Relaxed structures: R-3m KSmS2(10-14) on F-43m ZnSe(110)

2 cells of KSmS2(10-14) on 3 of ZnSe(110), with [1-210] along [1-10]; the film is strained by −2.7% and −3.0% in the plane and +1.4% along its normal. The learned potential PET-MAD placed the film on the substrate, for up to three pairs of terminations. DFT then relaxed up to 6 Å on each side of the interface, with the rest of the substrate held and the rest of the film rigid, and the same atoms of each slab alone.

The interface (14 K, 28 S, 30 Se, 14 Sm and 30 Zn atoms), relaxed in r2SCAN+rVV10:
116
Lattice="3.9914 0 0 0 16.9341 0 0 0 53.76" pbc="T T F"
Se 3.988 4.356 7.401
Se 3.988 10.001 7.401
Se 3.988 15.646 7.401
Zn 1.991 3.236 8.033
Zn 1.991 8.88 8.033
Zn 1.991 14.525 8.033
Zn 0.001 5.633 9.47
Zn 0.001 11.277 9.47
Zn 0.001 16.922 9.47
Se 1.995 1.408 9.571
Se 1.995 7.052 9.571
Se 1.995 12.697 9.571
Se 0.001 4.252 11.526
Se 0.001 9.897 11.526
Se 0.001 15.541 11.526
Zn 1.997 2.833 11.569
Zn 1.997 8.478 11.569
Zn 1.997 14.122 11.569
Zn 0 0 13.539
Se 1.996 1.411 13.539
Zn 0 5.645 13.539
Se 1.996 7.056 13.539
Zn 0 11.289 13.539
Se 1.996 12.701 13.539
Zn 1.996 2.822 15.535
Se 0 4.234 15.535
Zn 1.996 8.467 15.535
Se 0 9.878 15.535
Zn 1.996 14.112 15.535
Se 0 15.523 15.535
Zn 0 0 17.53
Se 1.996 1.411 17.53
Zn 0 5.645 17.53
Se 1.996 7.056 17.53
Zn 0 11.289 17.53
Se 1.996 12.701 17.53
Zn 1.996 2.822 19.526
Se 0 4.234 19.526
Zn 1.996 8.467 19.526
Se 0 9.878 19.526
Zn 1.996 14.112 19.526
Se 0 15.523 19.526
Zn 0.002 5.728 21.399
Se 1.998 1.273 21.451
Se 1.998 7.07 21.466
Zn 0.003 11.341 21.532
Se 1.998 12.786 21.609
Zn 0.003 16.79 21.67
Zn 2 2.853 23.239
Se 0.004 4.202 23.262
Zn 2 8.458 23.466
Se 0.004 9.817 23.453
Zn 2 14.09 23.733
Se 0.005 15.593 23.898
Zn 0.004 5.861 24.928
Se 2.001 1.868 25.404
Se 2 7.012 25.418
Zn 0.005 10.972 25.594
Se 2.001 12.438 25.578
Zn 0.005 0.564 25.713
S 0.006 9.607 27.562
K 2.002 15.194 27.599
S 0.006 0.569 28.115
Sm 2.002 2.565 28.316
K 2.002 7.065 28.428
Sm 2.002 11.372 28.361
S 0.006 4.497 28.478
S 0.006 13.215 28.718
S 2.002 2.568 31.118
S 2.002 11.036 31.131
K 0.006 0.182 31.256
Sm 0.006 4.49 31.318
K 0.006 8.758 31.381
Sm 0.006 13.017 31.41
S 2.002 6.416 31.514
S 2.002 14.88 31.6
S 0.007 4.567 34.212
S 0.007 13.034 34.212
K 2.002 2.153 34.369
Sm 2.002 6.386 34.369
K 2.002 10.62 34.369
Sm 2.002 14.853 34.369
S 0.005 8.207 34.53
S 0.005 16.674 34.53
S 2.002 6.461 37.236
S 2.002 14.928 37.236
K 0.006 4.047 37.394
Sm 0.006 8.28 37.394
K 0.006 12.514 37.394
Sm 0.006 16.747 37.394
S 2.001 1.634 37.555
S 2.001 10.101 37.555
S 0.007 8.355 40.261
S 0.007 16.823 40.261
Sm 2.002 1.707 40.419
K 2.002 5.941 40.419
Sm 2.002 10.174 40.419
K 2.002 14.408 40.419
S 0.005 3.529 40.58
S 0.005 11.996 40.58
S 2.003 1.698 43.194
S 2.003 10.165 43.194
Sm 0.006 3.529 43.374
K 0.008 7.827 43.388
Sm 0.006 11.996 43.374
K 0.008 16.295 43.388
S 2.001 5.433 43.461
S 2.001 13.9 43.461
S 0.008 3.623 46.127
Sm 2.002 5.531 46.111
S 0.008 12.091 46.127
Sm 2.002 13.998 46.111
K 2.007 1.21 46.512
S 0.008 7.258 46.515
K 2.007 9.677 46.512
S 0.008 15.726 46.515

The strained slab of R-3m KSmS2(10-14) alone (14 K, 28 S and 14 Sm atoms), relaxed in r2SCAN+rVV10:
56
Lattice="3.9914 0 0 0 16.9341 0 0 0 32" pbc="T T F"
S 0.009 0.64 6.776
K 2.005 6.741 6.782
S 0.009 9.108 6.776
K 2.005 15.208 6.781
Sm 2.004 2.426 7.17
S 0.009 4.38 7.154
Sm 2.004 10.894 7.17
S 0.009 12.847 7.154
S 2.004 2.516 9.871
S 2.004 10.983 9.871
K 0.008 0.172 9.966
Sm 0.008 4.475 9.963
K 0.008 8.639 9.966
Sm 0.008 12.942 9.962
S 2.004 6.35 10.133
S 2.004 14.817 10.133
S 0.009 4.492 12.82
S 0.009 12.959 12.82
K 2.004 2.078 12.978
Sm 2.003 6.311 12.978
K 2.004 10.545 12.978
Sm 2.003 14.778 12.978
S 0.007 8.132 13.139
S 0.007 16.599 13.139
S 2.004 6.386 15.845
S 2.004 14.853 15.845
K 0.008 3.972 16.003
Sm 0.007 8.205 16.003
K 0.008 12.439 16.003
Sm 0.007 16.672 16.003
S 2.003 1.559 16.164
S 2.003 10.027 16.164
S 0.009 8.28 18.87
S 0.009 16.748 18.87
Sm 2.003 1.632 19.028
K 2.004 5.866 19.028
Sm 2.003 10.1 19.028
K 2.004 14.334 19.028
S 0.007 3.454 19.189
S 0.007 11.921 19.189
S 2.005 1.623 21.802
S 2.005 10.09 21.802
Sm 0.008 3.454 21.982
K 0.01 7.753 21.997
Sm 0.008 11.921 21.982
K 0.01 16.22 21.997
S 2.003 5.358 22.07
S 2.003 13.825 22.07
S 0.01 3.549 24.736
Sm 2.003 5.456 24.72
S 0.01 12.016 24.736
Sm 2.003 13.924 24.72
K 2.009 1.135 25.121
S 0.009 7.183 25.124
K 2.009 9.602 25.121
S 0.009 15.65 25.124
